Relaxed structures from a DFT study of interstitial C next to interstitial H in Si (Fd-3m)

They can include metastable forms and reference structures, such as a clean host or a free molecule. Learned potentials proposed many of the starting structures, and made any amorphous part.

A periodic cell (CHSi256, charge +1), relaxed in r2SCAN:
258
Lattice="-10.8885 10.8885 10.8885 10.8885 -10.8885 10.8885 10.8885 10.8885 -10.8885" pbc="T T T"
Si 10.882 8.167 -8.164
Si 8.154 10.876 -8.154
Si 9.497 6.83 -6.806
Si 12.245 9.525 -6.802
Si 9.523 12.245 -6.795
Si 6.802 14.968 -6.802
Si 6.943 9.665 -6.498
Si 5.457 5.396 -5.35
Si 10.866 5.455 -5.448
Si 13.607 8.166 -5.441
Si 5.443 16.329 -5.441
Si 8.249 8.146 -5.302
Si 5.423 10.971 -5.303
Si 9.521 4.087 -4.08
Si 12.241 6.807 -4.082
Si 4.084 14.963 -4.082
Si 4.069 4.049 -4.026
Si 6.809 6.798 -4.019
Si 4.075 9.531 -4.019
Si 9.587 9.546 -4
Si 6.823 12.309 -4
Si 5.45 2.701 -2.69
Si 2.714 5.436 -2.688
Si 8.176 5.429 -2.685
Si 13.607 5.442 -2.726
Si 5.443 8.165 -2.677
Si 10.926 8.159 -2.672
Si 2.706 10.899 -2.685
Si 8.175 10.898 -2.681
Si 5.437 13.648 -2.672
Si 9.536 1.358 -1.358
Si 12.247 4.079 -1.36
Si 17.69 4.077 -1.364
Si 14.97 6.803 -1.364
Si 4.08 17.693 -1.364
Si 4.079 1.346 -1.344
Si 1.35 4.072 -1.343
Si 6.809 4.07 -1.335
Si 4.076 6.799 -1.332
Si 9.536 6.802 -1.337
Si 1.347 9.531 -1.335
Si 6.809 9.532 -1.332
Si 4.079 12.259 -1.337
Si 2.715 2.71 0.01
Si 8.177 2.707 0.013
Si 13.616 2.715 -0.006
Si 19.046 2.705 -0.002
Si 5.444 5.435 0.017
Si 10.898 5.435 0.012
Si 16.33 5.439 -0.004
Si 2.712 8.167 0.017
Si 8.171 8.162 0.017
Si 5.439 10.893 0.017
Si 2.712 13.621 0.012
Si 2.717 19.053 -0.004
Si 1.348 1.348 1.363
Si 6.809 1.349 1.366
Si 12.328 1.285 1.362
Si 17.669 1.344 1.355
Si 9.561 4.049 1.368
Si 4.078 4.072 1.369
Si 14.973 4.075 1.358
Si 1.35 6.8 1.369
Si 6.812 6.793 1.371
Si 12.259 6.8 1.366
Si 4.07 9.535 1.371
Si 9.533 9.527 1.37
Si 1.326 12.284 1.368
Si 6.804 12.255 1.37
Si 4.078 14.982 1.367
Si 1.353 17.696 1.358
Si 5.443 -2.716 2.723
Si 13.743 -0.133 2.697
Si 2.716 -0.01 2.718
Si 8.174 -0.01 2.723
Si -0.009 2.714 2.722
Si 5.445 2.712 2.721
Si 10.941 2.67 2.716
Si 16.333 2.716 2.724
Si 2.715 5.438 2.722
Si 8.186 5.422 2.72
Si 13.619 5.436 2.724
Si -0.011 8.168 2.722
Si 5.443 8.165 2.721
Si 10.897 8.163 2.722
Si 2.699 10.909 2.72
Si 8.17 10.892 2.722
Si 5.44 13.619 2.723
Si -0.053 13.665 2.716
Si 2.713 16.341 2.724
Si 16.367 -2.688 3.437
Si 4.079 -4.073 4.077
Si 9.529 -4.081 4.089
Si 6.808 -1.365 4.084
Si 12.279 -1.383 4.076
Si 4.081 1.349 4.075
Si 9.546 1.345 4.076
Si 14.995 1.33 4.082
Si 1.353 4.076 4.079
Si 6.813 4.071 4.075
Si 12.264 4.064 4.079
Si -1.374 6.803 4.075
Si 4.08 6.802 4.076
Si 9.537 6.795 4.076
Si 1.349 9.535 4.075
Si 6.806 9.529 4.076
Si -1.378 12.269 4.076
Si 4.073 12.259 4.076
Si 1.342 14.987 4.079
Si 14.862 -4.192 4.254
Si 5.444 -5.428 5.43
Si 5.443 -0.008 5.438
Si 10.91 -0.012 5.437
Si 2.718 2.709 5.429
Si 8.177 2.708 5.43
Si 13.621 2.699 5.44
Si -0.013 5.441 5.429
Si 5.446 5.437 5.427
Si 10.899 5.432 5.432
Si -2.731 8.165 5.438
Si 2.715 8.169 5.427
Si 8.172 8.162 5.427
Si -0.014 10.9 5.43
Si 5.44 10.894 5.427
Si -2.734 13.632 5.437
Si 2.709 13.621 5.433
Si 10.887 -5.441 5.452
Si 8.168 -2.722 5.45
Si 13.562 -2.708 5.538
Si 0.003 -0.004 5.453
Si -2.726 2.726 5.453
Si -5.444 10.891 5.45
Si 9.525 -6.807 6.807
Si 6.805 -4.083 6.807
Si 4.082 -1.363 6.806
Si 9.536 -1.361 6.805
Si 6.81 1.35 6.789
Si 1.363 1.361 6.807
Si 12.253 1.355 6.808
Si -1.361 4.086 6.807
Si 4.083 4.068 6.775
Si 9.533 4.072 6.788
Si -4.086 6.805 6.806
Si 1.346 6.805 6.776
Si 6.808 6.801 6.782
Si 12.271 6.799 6.778
Si -6.806 9.527 6.807
Si -1.373 9.533 6.788
Si 4.079 9.53 6.782
Si 9.54 9.528 6.774
Si -4.084 12.258 6.805
Si 1.349 12.256 6.789
Si 6.805 12.262 6.774
Si 4.076 14.993 6.778
Si 12.215 -4.097 6.862
Si 5.442 2.708 8.137
Si 2.7 5.422 8.111
Si 8.17 5.437 8.136
Si -0.014 8.165 8.137
Si 5.443 8.165 8.133
Si 10.92 8.173 8.119
Si 2.715 10.892 8.137
Si 8.18 10.902 8.116
Si 5.45 13.642 8.119
Si 10.887 -8.168 8.168
Si 8.165 -5.446 8.17
Si 5.444 -2.723 8.167
Si 10.867 -2.715 8.199
Si 2.724 -0.001 8.168
Si 8.169 0.004 8.164
Si -0.004 2.719 8.166
Si 10.888 2.721 8.164
Si -2.724 5.447 8.168
Si 13.608 5.441 8.163
Si -5.445 8.166 8.167
Si -8.168 10.887 8.169
Si -2.719 10.892 8.164
Si -0.002 13.61 8.164
Si 4.057 6.779 9.448
Si 9.512 -4.087 9.544
Si 6.807 -1.359 9.524
Si 4.088 1.363 9.52
Si 9.523 1.37 9.531
Si 1.36 4.083 9.515
Si 6.808 4.063 9.486
Si 12.245 4.081 9.528
Si -1.36 6.81 9.52
Si 9.581 6.789 9.451
Si -4.082 9.529 9.524
Si 1.34 9.531 9.486
Si 6.822 9.544 9.459
Si 12.244 9.524 9.524
Si 9.52 12.243 9.517
Si 4.067 12.304 9.452
Si 1.387 -1.357 9.557
Si -1.352 1.371 9.551
Si -4.079 4.109 9.557
Si 5.39 5.394 10.8
Si 2.671 8.113 10.799
Si 8.236 8.165 10.762
Si 5.443 10.958 10.762
Si 10.876 -5.451 10.898
Si 2.74 -2.726 10.904
Si 8.156 -2.72 10.895
Si 0.007 0 10.902
Si 5.447 0.004 10.884
Si 10.873 0.012 10.901
Si -2.722 2.73 10.902
Si 2.715 2.719 10.878
Si 8.155 2.738 10.887
Si -0.004 5.438 10.878
Si -5.449 5.462 10.904
Si 10.881 5.451 10.882
Si -2.719 8.169 10.884
Si -5.442 10.879 10.895
Si 0.015 10.878 10.887
Si 10.871 10.881 10.886
Si 6.71 6.887 11.995
Si 4.164 9.433 11.995
Si 6.798 -4.087 12.247
Si 6.801 1.369 12.247
Si 4.081 4.072 12.24
Si 1.349 6.804 12.239
Si -6.809 9.521 12.247
Si -1.354 9.524 12.247
Si 9.51 9.503 12.244
Si 9.513 -6.818 12.251
Si 4.096 -1.358 12.254
Si 9.515 -1.357 12.255
Si 1.367 1.364 12.254
Si -1.359 4.09 12.254
Si 9.451 4.163 12.25
Si -4.081 6.819 12.254
C 5.694 8.417 12.549
H 6.469 9.193 12.499
Si 8.156 -5.45 13.607
Si 5.45 -2.723 13.611
Si 2.731 0.003 13.609
Si 8.156 0.008 13.612
Si 0.007 2.729 13.609
Si 5.439 2.726 13.612
Si 2.715 5.438 13.587
Si -2.72 5.454 13.609
Si 8.033 5.578 13.587
Si 0.003 8.162 13.612
Si 4.093 -4.087 14.966
Si 1.372 -1.361 14.964
Si 6.8 -1.358 14.973
Si -1.355 1.368 14.965
Si 4.085 1.363 14.977
Si -4.083 4.095 14.964
Si 1.364 4.087 14.981
Si 6.783 4.113 14.965
Si 2.737 -2.722 16.319
Si 0.011 0.005 16.316
Si -2.718 2.734 16.317
Si 2.725 2.721 16.341
Si 1.359 1.359 17.696

A periodic cell (CHSi256, net moment 1 μB), relaxed in r2SCAN:
258
Lattice="-10.8885 10.8885 10.8885 10.8885 -10.8885 10.8885 10.8885 10.8885 -10.8885" pbc="T T T"
Si 10.874 8.166 -8.167
Si 9.487 6.827 -6.812
Si 12.238 9.522 -6.803
Si 9.513 12.238 -6.795
Si 6.802 14.962 -6.802
Si 6.915 9.655 -6.504
Si 10.859 5.458 -5.452
Si 5.448 5.395 -5.363
Si 13.602 8.166 -5.441
Si 10.884 10.881 -5.433
Si 8.16 13.612 -5.429
Si 5.444 16.326 -5.441
Si 8.234 8.156 -5.325
Si 5.452 10.981 -5.295
Si 9.519 4.088 -4.08
Si 12.236 6.808 -4.082
Si 4.084 14.959 -4.084
Si 4.076 4.05 -4.025
Si 6.806 6.797 -4.035
Si 4.078 9.528 -4.038
Si 9.575 9.537 -4.006
Si 6.819 12.322 -3.98
Si 5.446 2.699 -2.685
Si 2.713 5.433 -2.687
Si 8.17 5.434 -2.692
Si 13.604 5.443 -2.727
Si 5.442 8.166 -2.687
Si 10.921 8.164 -2.672
Si 2.714 10.892 -2.694
Si 8.176 10.898 -2.682
Si 5.438 13.659 -2.659
Si 9.539 1.355 -1.356
Si 12.25 4.076 -1.359
Si 17.689 4.076 -1.364
Si 14.97 6.802 -1.365
Si 4.08 17.692 -1.364
Si 4.079 1.343 -1.34
Si 1.352 4.071 -1.342
Si 6.81 4.07 -1.337
Si 4.079 6.8 -1.337
Si 9.535 6.8 -1.339
Si 1.349 9.533 -1.337
Si 6.808 9.529 -1.336
Si 4.078 12.258 -1.339
Si 2.712 2.706 0.013
Si 8.178 2.708 0.011
Si 13.613 2.709 -0.003
Si 19.044 2.701 -0.001
Si 5.444 5.434 0.015
Si 10.897 5.434 0.009
Si 16.328 5.437 -0.004
Si 2.713 8.166 0.014
Si 8.17 8.162 0.014
Si -0.014 10.9 0.011
Si 5.441 10.892 0.014
Si 2.712 13.619 0.01
Si 2.715 19.051 -0.005
Si 1.344 1.345 1.365
Si 6.811 1.348 1.366
Si 12.342 1.273 1.377
Si 17.668 1.337 1.353
Si 9.562 4.047 1.369
Si 4.078 4.071 1.368
Si 14.974 4.07 1.357
Si 1.35 6.8 1.367
Si 6.812 6.793 1.37
Si 12.26 6.798 1.365
Si 4.071 9.535 1.369
Si 9.533 9.526 1.368
Si 1.325 12.284 1.369
Si 6.805 12.255 1.368
Si 4.076 14.983 1.366
Si 1.349 17.696 1.357
Si 5.443 -2.714 2.726
Si 10.899 -2.725 2.725
Si 13.786 -0.173 2.692
Si 2.713 -0.013 2.719
Si 8.178 -0.01 2.723
Si 19.028 -0.023 2.745
Si -0.015 2.709 2.726
Si 5.446 2.71 2.721
Si 10.945 2.667 2.711
Si 16.332 2.709 2.724
Si 2.715 5.436 2.722
Si 8.187 5.421 2.717
Si 13.619 5.432 2.722
Si -0.011 8.167 2.721
Si 5.442 8.165 2.72
Si 10.898 8.162 2.721
Si 2.699 10.909 2.718
Si 8.17 10.892 2.722
Si 5.44 13.62 2.722
Si -0.054 13.665 2.714
Si 2.711 16.342 2.723
Si 16.128 -2.468 3.447
Si 4.077 -4.072 4.077
Si 9.535 -4.081 4.089
Si 6.811 -1.364 4.085
Si 12.299 -1.396 4.077
Si 4.08 1.346 4.074
Si 9.552 1.342 4.076
Si 15.007 1.314 4.083
Si 1.351 4.073 4.079
Si 6.814 4.069 4.075
Si 12.266 4.06 4.079
Si -1.375 6.802 4.075
Si 4.08 6.801 4.075
Si 9.538 6.794 4.075
Si 1.349 9.535 4.075
Si 6.806 9.528 4.076
Si -1.379 12.27 4.077
Si 4.073 12.26 4.075
Si 1.339 14.989 4.08
Si 14.875 -4.184 4.264
Si 5.444 -5.427 5.429
Si 8.172 -2.722 5.449
Si 5.443 -0.009 5.439
Si 10.922 -0.02 5.428
Si 2.717 2.706 5.428
Si 8.181 2.705 5.428
Si 13.627 2.69 5.431
Si -0.013 5.441 5.43
Si 5.448 5.435 5.426
Si 10.901 5.429 5.431
Si -2.732 8.165 5.438
Si 2.715 8.169 5.427
Si 8.173 8.161 5.426
Si -0.015 10.9 5.429
Si 5.44 10.894 5.427
Si -2.736 13.635 5.435
Si 2.708 13.623 5.431
Si 10.889 -5.439 5.459
Si 13.557 -2.74 5.543
Si -5.444 10.894 5.45
Si 9.525 -6.807 6.807
Si 6.806 -4.083 6.806
Si 4.081 -1.363 6.805
Si 9.542 -1.362 6.802
Si 6.811 1.35 6.788
Si 1.36 1.358 6.806
Si 12.257 1.351 6.805
Si -1.361 4.086 6.807
Si 4.082 4.065 6.773
Si 9.534 4.07 6.788
Si -4.085 6.804 6.806
Si 1.346 6.805 6.776
Si 6.808 6.8 6.782
Si 12.271 6.798 6.777
Si -6.806 9.528 6.807
Si -1.374 9.533 6.788
Si 4.079 9.53 6.783
Si 9.543 9.528 6.771
Si -4.084 12.261 6.806
Si 1.349 12.256 6.788
Si 6.805 12.263 6.774
Si 4.075 14.996 6.775
Si 12.205 -4.094 6.881
Si 5.444 2.708 8.137
Si 2.702 5.42 8.109
Si 8.172 5.436 8.136
Si -0.014 8.168 8.137
Si 5.444 8.165 8.134
Si 10.92 8.17 8.118
Si 2.715 10.894 8.136
Si 8.182 10.901 8.113
Si 5.447 13.645 8.116
Si 10.887 -8.169 8.169
Si 8.163 -5.447 8.171
Si 5.443 -2.723 8.166
Si 10.857 -2.718 8.211
Si 2.724 -0.001 8.169
Si 8.173 0.002 8.16
Si -0.003 2.719 8.167
Si 10.891 2.717 8.16
Si -2.722 5.448 8.171
Si 13.609 5.438 8.16
Si -5.445 8.166 8.167
Si -8.169 10.887 8.171
Si -2.719 10.894 8.163
Si -0.003 13.611 8.163
Si 4.058 6.774 9.447
Si 4.067 12.307 9.449
Si 6.808 -1.36 9.522
Si 4.087 1.365 9.521
Si 9.524 1.37 9.529
Si 1.362 4.083 9.515
Si 6.808 4.064 9.487
Si 12.245 4.081 9.527
Si -1.357 6.811 9.522
Si 9.58 6.791 9.451
Si -4.081 9.529 9.524
Si 1.34 9.532 9.486
Si 6.829 9.544 9.454
Si 12.241 9.524 9.525
Si 9.52 12.242 9.517
Si 9.505 -4.087 9.552
Si 1.387 -1.358 9.558
Si -1.351 1.369 9.552
Si -4.079 4.118 9.566
Si 5.447 10.959 10.745
Si 5.4 5.401 10.802
Si 2.675 8.114 10.79
Si 8.226 8.155 10.761
Si 10.875 -5.453 10.899
Si 2.74 -2.726 10.904
Si 8.15 -2.721 10.901
Si 0.01 0.002 10.904
Si 5.448 0.004 10.882
Si -2.72 2.731 10.903
Si 2.72 2.724 10.882
Si 8.157 2.738 10.885
Si 0.003 5.442 10.881
Si 10.879 5.449 10.879
Si -5.448 5.469 10.911
Si -2.716 8.171 10.885
Si -5.443 10.875 10.898
Si 0.021 10.882 10.891
Si 10.864 10.876 10.89
Si 6.703 6.896 12.014
Si 4.188 9.423 11.968
Si 6.801 1.371 12.245
Si 4.082 4.083 12.242
Si 1.36 6.805 12.241
Si -6.81 9.519 12.249
Si -1.348 9.524 12.247
Si 9.496 9.5 12.242
Si 9.512 -6.82 12.252
Si 6.794 -4.088 12.251
Si 4.098 -1.358 12.253
Si 9.515 -1.356 12.254
Si 1.369 1.367 12.256
Si -1.355 4.091 12.254
Si 9.448 4.165 12.252
Si -4.079 6.824 12.258
H 6.461 9.178 12.513
C 5.688 8.399 12.555
Si 8.155 -5.453 13.608
Si 5.448 -2.723 13.614
Si 2.734 0.005 13.609
Si 8.155 0.009 13.611
Si 0.01 2.733 13.614
Si 5.441 2.731 13.611
Si 2.726 5.449 13.604
Si -2.716 5.456 13.61
Si 8.027 5.581 13.573
Si 4.092 -4.09 14.966
Si 1.374 -1.361 14.962
Si 6.8 -1.357 14.973
Si -1.354 1.368 14.965
Si 4.086 1.368 14.977
Si -4.082 4.096 14.963
Si 1.368 4.092 14.982
Si 6.786 4.118 14.962
Si 2.738 -2.723 16.319
Si 0.014 0.004 16.315
Si -2.719 2.734 16.317
Si 2.727 2.725 16.344
Si 1.361 1.36 17.695

A periodic cell (CHSi256, charge -1), relaxed in r2SCAN:
258
Lattice="-10.8885 10.8885 10.8885 10.8885 -10.8885 10.8885 10.8885 10.8885 -10.8885" pbc="T T T"
Si 12.243 9.524 -6.81
Si 9.512 12.249 -6.825
Si 8.164 8.148 -5.461
Si 10.861 10.885 -5.469
Si 13.607 8.164 -5.447
Si 14.992 4.088 -4.065
Si 6.797 6.789 -4.103
Si 12.245 6.801 -4.085
Si 4.095 9.526 -4.094
Si 9.516 9.516 -4.097
Si 6.806 12.25 -4.094
Si 4.099 14.983 -4.097
Si 16.344 2.722 -2.706
Si 8.159 5.426 -2.741
Si 13.61 5.445 -2.72
Si 5.449 8.155 -2.734
Si 10.866 8.15 -2.73
Si 2.748 10.89 -2.736
Si 8.161 10.882 -2.733
Si 5.451 13.617 -2.733
Si 2.739 16.34 -2.734
Si 6.808 4.068 -1.371
Si 12.243 4.081 -1.365
Si 4.102 6.786 -1.366
Si 9.511 6.786 -1.372
Si 14.96 6.813 -1.355
Si 1.421 9.498 -1.379
Si 6.805 9.518 -1.368
Si 12.21 9.511 -1.369
Si 9.515 12.248 -1.369
Si 4.099 12.252 -1.366
Si 1.389 14.979 -1.37
Si 14.983 1.359 -1.346
Si 20.399 1.356 -1.343
Si 5.451 0.014 -0.007
Si 2.721 2.72 -0.002
Si 8.168 2.713 -0.004
Si 13.608 2.723 -0.001
Si 5.455 5.427 -0.002
Si 10.867 5.426 -0.003
Si 0.004 5.45 0.004
Si 2.758 8.145 0
Si 13.557 8.141 -0.002
Si 8.159 8.153 -0.004
Si 0.085 10.849 -0.025
Si 5.452 10.884 -0.003
Si 10.866 10.883 -0.002
Si 2.741 13.614 -0.005
Si 0.082 16.403 -0.024
Si 0.002 21.772 -0.001
Si -1.293 9.5 1.319
Si 4.101 -1.341 1.36
Si 9.502 -1.333 1.36
Si 1.361 1.359 1.36
Si 6.799 1.373 1.362
Si 12.249 1.361 1.362
Si 17.688 1.359 1.362
Si -1.355 4.088 1.366
Si 4.086 4.076 1.362
Si 9.518 4.071 1.364
Si 14.965 4.091 1.361
Si 1.385 6.797 1.362
Si 6.807 6.792 1.365
Si 12.213 6.786 1.361
Si 4.102 9.517 1.366
Si 9.513 9.518 1.361
Si 1.391 12.248 1.361
Si 6.808 12.25 1.357
Si 4.099 14.976 1.357
Si -1.186 15.055 1.371
Si 1.413 17.733 1.359
Si -2.534 11.012 2.588
Si 5.453 -2.709 2.724
Si 10.847 -2.685 2.726
Si 2.722 0.001 2.725
Si 8.155 0.022 2.73
Si 13.611 -0.003 2.72
Si 19.05 -0.008 2.708
Si 0.006 2.723 2.726
Si 5.441 2.722 2.731
Si 10.891 2.724 2.727
Si 16.332 2.727 2.714
Si 2.736 5.437 2.73
Si 8.161 5.431 2.732
Si -2.718 5.456 2.717
Si 13.607 5.456 2.721
Si 0.031 8.158 2.721
Si 5.453 8.153 2.734
Si 10.864 8.152 2.729
Si 2.744 10.884 2.725
Si 8.157 10.879 2.727
Si 5.451 13.611 2.723
Si 2.75 16.346 2.72
Si 0.001 19.046 2.715
Si 0.078 13.627 2.755
Si 4.097 -4.073 4.085
Si 9.512 -4.073 4.088
Si 12.243 -1.355 4.085
Si 17.694 -1.372 4.072
Si 6.804 -1.349 4.092
Si 4.079 1.361 4.093
Si 9.527 1.37 4.095
Si 14.98 1.361 4.071
Si 1.369 4.084 4.093
Si 6.804 4.074 4.101
Si 12.25 4.092 4.088
Si -1.357 6.824 4.074
Si 4.101 6.787 4.102
Si 9.516 6.791 4.099
Si 1.389 9.52 4.088
Si 6.814 9.506 4.102
Si 12.221 9.519 4.086
Si -1.253 12.236 4.125
Si 4.102 12.243 4.091
Si 9.513 12.245 4.088
Si 1.418 14.982 4.105
Si -1.363 17.668 4.068
Si 13.608 -2.719 5.445
Si 16.341 -0.003 5.431
Si -2.727 2.727 5.431
Si 13.631 2.729 5.427
Si -0.001 5.455 5.442
Si 13.602 8.169 5.438
Si -2.727 8.255 5.358
Si -2.72 13.585 5.406
Si 0.009 16.324 5.437
Si 5.451 -5.436 5.453
Si 10.861 -5.438 5.458
Si 8.162 -2.712 5.454
Si 5.44 0.003 5.458
Si 10.892 0.008 5.451
Si 2.729 2.724 5.465
Si 8.17 2.723 5.467
Si 5.456 5.43 5.477
Si 10.876 5.432 5.463
Si 8.153 8.129 5.481
Si 2.738 8.155 5.451
Si 0.066 10.88 5.484
Si 5.453 10.875 5.455
Si 10.866 10.881 5.453
Si 2.76 13.611 5.463
Si 8.159 13.609 5.451
Si -4.074 6.865 6.747
Si 9.508 -6.802 6.819
Si 6.798 -4.068 6.818
Si 12.247 -4.086 6.804
Si 4.064 -1.356 6.807
Si 9.531 -1.359 6.814
Si 1.314 1.365 6.771
Si 6.801 1.363 6.821
Si 12.281 1.367 6.787
Si -1.372 4.095 6.793
Si 4.112 4.06 6.847
Si 9.508 4.093 6.843
Si 1.371 6.798 6.811
Si 12.247 6.805 6.804
Si -1.351 9.533 6.793
Si 4.099 9.508 6.82
Si 9.518 9.513 6.814
Si -4.083 12.248 6.787
Si 6.806 12.244 6.816
Si 1.404 12.252 6.831
Si -1.367 14.956 6.778
Si 6.833 6.741 6.871
Si 2.633 -0.016 8.12
Si 10.934 2.735 8.134
Si -2.731 5.482 8.128
Si -5.442 8.183 8.145
Si 10.858 -8.164 8.192
Si 8.157 -5.436 8.176
Si 13.61 -5.449 8.164
Si 5.434 -2.705 8.178
Si 10.899 -2.722 8.169
Si 8.172 0.003 8.176
Si -0.022 2.728 8.156
Si 5.439 2.667 8.233
Si 2.729 5.432 8.178
Si 5.453 8.135 8.178
Si 0.001 8.164 8.16
Si 10.879 8.153 8.173
Si -2.718 10.892 8.153
Si 2.747 10.88 8.184
Si 8.162 10.878 8.178
Si -5.447 13.605 8.152
Si 0.001 13.608 8.156
Si 8.1 5.313 8.3
Si 6.807 -6.799 9.543
Si 12.245 -6.805 9.529
Si 9.529 -4.077 9.528
Si 6.794 -1.341 9.545
Si 3.975 1.318 9.478
Si 9.657 1.304 9.468
Si -4.079 4.106 9.503
Si 1.339 4.082 9.524
Si -6.791 6.818 9.514
Si -1.371 6.814 9.517
Si 4.109 6.766 9.549
Si 9.513 6.775 9.513
Si -4.084 9.538 9.515
Si 1.37 9.519 9.528
Si 6.804 9.51 9.535
Si -1.355 12.245 9.52
Si -6.809 12.25 9.517
Si 6.776 3.777 9.836
Si 5.277 -0.071 10.827
Si 8.163 -8.164 10.904
Si 5.439 -5.434 10.893
Si 8.167 -2.714 10.886
Si -2.729 2.732 10.874
Si 2.688 2.721 10.887
Si 5.434 5.381 10.944
Si -5.437 5.454 10.879
Si -0.02 5.452 10.883
Si 2.727 8.148 10.888
Si 8.171 8.144 10.886
Si -8.133 8.196 10.88
Si -2.728 8.178 10.882
Si 0.004 10.886 10.886
Si 5.448 10.879 10.895
Si 8.527 2.617 10.997
Si 6.083 1.834 11.823
Si 6.805 -4.07 12.248
Si 1.332 1.361 12.247
Si -1.374 4.087 12.247
Si -4.083 6.815 12.246
Si 6.802 6.788 12.245
Si 1.295 6.857 12.245
Si 4.081 9.517 12.25
Si 9.528 9.515 12.241
Si 4.016 -1.405 12.253
Si 3.927 4.172 12.283
C 7.837 1.619 12.455
H 7.886 2.393 13.234
Si 5.45 -2.69 13.597
Si 2.68 -0.011 13.613
Si -0.023 2.722 13.614
Si 8.173 5.412 13.582
Si -2.729 5.45 13.611
Si 2.607 5.518 13.631
Si 5.442 8.152 13.606
Si 5.158 2.812 13.692
Si 6.837 -1.217 14.826
Si 6.768 4.047 14.931
Si 6.805 -6.795 14.96
Si 4.09 -4.06 14.961
Si 3.977 1.349 15.035
Si -4.084 4.087 14.976
Si 1.316 4.092 14.987
Si 4.063 6.805 14.966
Si 5.45 -5.424 16.316
Si 5.447 0.016 16.296
Si 5.434 5.427 16.309
Si 2.65 2.726 16.373
Si 4.088 -1.35 17.667
Si 1.312 1.361 17.723
Si 4.072 4.075 17.685
Si 2.719 0.003 19.041
Si 1.363 -1.363 20.406
